Relaxed structures: F-43m GaP(100) on Cmc21 Ca3Ti2O7(100)

2 cells of GaP(100) on 1 of Ca3Ti2O7(100), with [001] along [010]; the film is strained by +0.0% and −0.6% in the plane and +0.3% along its normal. The learned potential PET-MAD placed the film on the substrate, for up to three pairs of terminations. DFT then relaxed up to 6 Å on each side of the interface, with the rest of the substrate held and the rest of the film rigid, and the same atoms of each slab alone.

The interface (12 Ca, 14 Ga, 28 O, 14 P and 8 Ti atoms), relaxed in r2SCAN+rVV10:
76
Lattice="5.3996 0 0 0 5.4357 0 0 0 50.4" pbc="T T F"
O 3.705 0.065 6.945
O 1.698 2.784 6.945
Ca 1.457 0.459 7.156
Ca 3.951 3.181 7.157
O 5.151 1.801 8.568
O 0.252 4.52 8.569
Ti 4.054 0.261 8.801
Ti 1.35 2.978 8.799
O 2.455 1.294 9.101
O 2.946 4.013 9.102
O 4.432 0.291 10.748
O 0.969 3.008 10.749
Ca 1.363 0.009 10.763
Ca 4.04 2.73 10.764
O 2.491 1.343 12.373
O 2.909 4.061 12.373
Ti 4.052 0.228 12.667
Ti 1.348 2.946 12.667
O 5.189 1.768 12.905
O 0.211 4.486 12.905
Ca 1.393 0.407 14.379
Ca 4.006 3.125 14.379
O 3.713 0.103 14.574
O 1.687 2.821 14.574
O 1.013 0.103 16.607
O 4.387 2.821 16.607
Ca 4.093 0.407 16.801
Ca 1.306 3.125 16.801
O 2.489 1.768 18.275
O 2.911 4.486 18.275
Ti 1.352 0.228 18.513
Ti 4.048 2.946 18.513
O 5.191 1.343 18.808
O 0.209 4.061 18.808
Ca 1.341 2.742 20.442
O 3.668 3.01 20.42
Ca 4.069 5.413 20.423
O 1.748 0.285 20.454
O 5.158 1.275 22.03
O 0.233 4.051 22.087
Ti 1.315 0.26 22.308
Ti 4.053 2.958 22.419
O 2.433 1.788 22.623
O 2.901 4.491 22.65
Ca 3.947 0.455 24.106
Ca 1.307 3.207 24.12
O 4.485 2.696 24.157
O 1.025 0.139 24.354
Ga 0.766 0.651 26.169
P 2.081 2.351 26.832
P 4.429 4.812 26.851
Ga 0.547 3.542 28.228
Ga 3.308 0.873 28.283
P 4.614 2.238 29.649
P 1.886 4.951 29.596
Ga 0.56 0.864 30.99
Ga 3.239 3.605 30.979
P 1.901 2.233 32.347
P 4.601 4.951 32.347
Ga 3.251 0.874 33.71
Ga 0.551 3.592 33.71
P 4.601 2.233 35.073
P 1.901 4.951 35.073
Ga 0.551 0.874 36.435
Ga 3.251 3.592 36.435
P 1.901 2.233 37.798
P 4.601 4.951 37.798
Ga 3.255 0.877 39.156
Ga 0.554 3.593 39.164
P 4.597 2.235 40.513
P 1.905 4.959 40.513
Ga 0.553 0.881 41.901
Ga 3.252 3.595 41.903
P 1.72 2.419 43.352
P 4.785 4.776 43.351
Ga 3.247 0.875 43.485

The strained slab of F-43m GaP(100) alone (14 Ga and 14 P atoms), relaxed in r2SCAN+rVV10:
28
Lattice="5.3996 0 0 0 5.4357 0 0 0 30.24" pbc="T T F"
Ga 0.569 0.842 6.644
P 2.101 2.381 6.838
P 4.435 4.738 6.838
Ga 3.268 0.842 8.294
Ga 0.568 3.56 8.291
P 4.62 2.201 9.674
P 1.917 4.919 9.674
Ga 0.569 0.842 11.037
Ga 3.269 3.56 11.034
P 1.92 2.2 12.397
P 4.62 4.918 12.397
Ga 3.27 0.841 13.76
Ga 0.57 3.559 13.76
P 4.62 2.2 15.123
P 1.92 4.918 15.123
Ga 0.57 0.841 16.486
Ga 3.27 3.559 16.486
P 1.92 2.2 17.849
P 4.62 4.918 17.849
Ga 3.274 0.844 19.206
Ga 0.573 3.561 19.215
P 4.616 2.202 20.563
P 1.925 4.926 20.564
Ga 0.572 0.848 21.951
Ga 3.271 3.563 21.953
P 1.739 2.387 23.403
P 4.804 4.743 23.401
Ga 3.266 0.843 23.535

The interface (12 Ca, 14 Ga, 28 O, 14 P and 8 Ti atoms), relaxed in r2SCAN+rVV10:
76
Lattice="5.3996 0 0 0 5.4357 0 0 0 51.2" pbc="T T F"
O 3.705 0.065 6.539
O 1.698 2.784 6.539
Ca 1.457 0.459 6.75
Ca 3.951 3.181 6.751
O 5.151 1.801 8.162
O 0.252 4.52 8.163
Ti 4.054 0.261 8.395
Ti 1.35 2.978 8.393
O 2.455 1.294 8.695
O 2.946 4.013 8.696
O 4.432 0.291 10.342
O 0.969 3.008 10.343
Ca 1.363 0.009 10.357
Ca 4.04 2.73 10.358
O 2.491 1.343 11.967
O 2.909 4.061 11.967
Ti 4.052 0.228 12.261
Ti 1.348 2.946 12.261
O 5.189 1.768 12.499
O 0.211 4.486 12.499
Ca 1.393 0.407 13.973
Ca 4.006 3.125 13.973
O 3.713 0.103 14.168
O 1.687 2.821 14.168
O 1.013 0.103 16.201
O 4.387 2.821 16.201
Ca 4.093 0.407 16.395
Ca 1.306 3.125 16.395
O 2.489 1.768 17.869
O 2.911 4.486 17.869
Ti 1.352 0.228 18.107
Ti 4.048 2.946 18.107
O 5.191 1.343 18.402
O 0.209 4.061 18.402
Ca 1.334 2.741 20.039
O 3.654 3.015 20.024
Ca 4.088 5.412 20.026
O 1.768 0.29 20.051
O 5.173 1.287 21.625
O 0.233 4.062 21.668
Ti 1.342 0.245 21.866
Ti 4.069 2.961 22.031
O 2.43 1.757 22.276
O 2.89 4.498 22.299
Ca 4.007 0.482 23.773
O 4.504 2.737 23.755
Ca 1.356 3.195 23.775
O 0.836 0.035 23.984
P 1.527 0.758 25.342
Ga 2.78 4.39 26.477
Ga 0.039 1.669 26.87
P 3.826 0.488 28.008
P 1.236 3.292 28.001
Ga 2.545 1.904 29.401
Ga 5.242 4.602 29.387
P 1.191 0.533 30.752
P 3.895 3.255 30.772
Ga 5.24 1.891 32.125
Ga 2.54 4.609 32.125
P 3.89 0.532 33.488
P 1.19 3.25 33.488
Ga 2.54 1.891 34.851
Ga 5.24 4.609 34.851
P 1.19 0.532 36.214
P 3.89 3.25 36.214
Ga 5.24 1.891 37.577
Ga 2.54 4.609 37.577
P 3.889 0.535 38.949
P 1.191 3.249 38.919
Ga 2.521 1.911 40.3
Ga 5.257 4.589 40.289
P 1.184 0.528 41.673
P 3.89 3.257 41.679
Ga 4.916 1.568 42.96
Ga 2.863 4.935 42.968
P 3.855 0.576 44.656

The strained slab of F-43m GaP(100) alone (14 Ga and 14 P atoms), relaxed in r2SCAN+rVV10:
28
Lattice="5.3996 0 0 0 5.4357 0 0 0 33.6" pbc="T T F"
P 1.192 0.524 6.986
Ga 0.186 1.549 8.678
Ga 2.21 4.947 8.677
P 3.897 0.531 9.973
P 1.198 3.248 9.965
Ga 5.234 4.593 11.35
Ga 2.557 1.901 11.351
P 1.195 0.529 12.707
P 3.896 3.248 12.72
Ga 5.244 1.888 14.074
Ga 2.544 4.605 14.074
P 3.894 0.529 15.437
P 1.194 3.246 15.437
Ga 2.544 1.888 16.8
Ga 5.244 4.605 16.8
P 1.194 0.529 18.163
P 3.894 3.246 18.163
Ga 5.244 1.888 19.526
Ga 2.544 4.605 19.526
P 3.893 0.531 20.898
P 1.195 3.245 20.867
Ga 2.525 1.907 22.248
Ga 5.261 4.585 22.238
P 1.188 0.524 23.622
P 3.894 3.253 23.628
Ga 4.921 1.564 24.909
Ga 2.868 4.931 24.917
P 3.859 0.572 26.605
